Relaxed crystal structures

Pr2OS2 (P21/c), relaxed in r2SCAN+rVV10:
{"group": "P2_1/c", "cell": {"a": 8.595, "b": 7.235, "c": 7.119, "beta": 98.58}, "sites": [["Pr", "4e", 0.0825, 0.1331, 0.3124], ["Pr", "4e", 0.3626, 0.5561, 0.2487], ["O", "4e", 0.1173, 0.0882, 0.6494], ["S", "4e", 0.1753, 0.6468, 0.5604], ["S", "4e", 0.4208, 0.2245, 0.4721]]}

Pr2O2S (P-3m1), relaxed in r2SCAN+rVV10:
{"group": "P-3m1", "cell": {"a": 3.999, "c": 6.87}, "sites": [["Pr", "2d", "1/3", "2/3", 0.2801], ["O", "2d", "1/3", "2/3", 0.6291], ["S", "1a", 0, 0, 0]]}

PrAlO3 (R-3c), relaxed in r2SCAN+rVV10:
{"group": "R-3c", "cell": {"a": 5.336, "c": 12.954}, "sites": [["Pr", "6a", 0, 0, 0.25], ["Al", "6b", 0, 0, 0], ["O", "18e", 0.4585, 0, 0.25]]}

PrScO3 (Pnma), relaxed in r2SCAN+rVV10:
{"group": "Pnma", "cell": {"a": 5.792, "b": 8.026, "c": 5.602}, "sites": [["Pr", "4c", 0.0534, 0.25, 0.486], ["Sc", "4a", 0, 0, 0], ["O", "4c", 0.4646, 0.25, 0.6027], ["O", "8d", 0.2018, 0.5545, 0.701]]}

Pr2O3 (P-3m1), relaxed in r2SCAN+rVV10:
{"group": "P-3m1", "cell": {"a": 3.884, "c": 6.036}, "sites": [["Pr", "2d", "1/3", "2/3", 0.2467], ["O", "1a", 0, 0, 0], ["O", "2d", "1/3", "2/3", 0.6458]]}

PrBO3 (Pnma), relaxed in r2SCAN+rVV10:
{"group": "Pnma", "cell": {"a": 5.756, "b": 5.06, "c": 8.144}, "sites": [["Pr", "4c", 0.2424, 0.25, 0.0844], ["B", "4c", 0.0854, 0.25, 0.7378], ["O", "4c", 0.1018, 0.25, 0.5705], ["O", "8d", 0.0894, 0.0163, 0.8232]]}

Pr3GaO6 (Cmc21), relaxed in r2SCAN+rVV10:
{"group": "Cmc2_1", "cell": {"a": 9.274, "b": 11.627, "c": 5.636}, "sites": [["Pr", "4a", 0, 0.1047, 0], ["Pr", "8b", 0.1925, 0.3938, 0.0423], ["Ga", "4a", 0, 0.3082, 0.5766], ["O", "4a", 0, 0.2845, 0.2532], ["O", "4a", 0, 0.4577, 0.7043], ["O", "8b", 0.1536, 0.2405, 0.7417], ["O", "8b", 0.1591, 0.0126, 0.2732]]}

Pr2O2Se (P-3m1), relaxed in r2SCAN+rVV10:
{"group": "P-3m1", "cell": {"a": 4.031, "c": 7.081}, "sites": [["Pr", "2d", "1/3", "2/3", 0.2879], ["O", "2d", "1/3", "2/3", 0.6255], ["Se", "1a", 0, 0, 0]]}
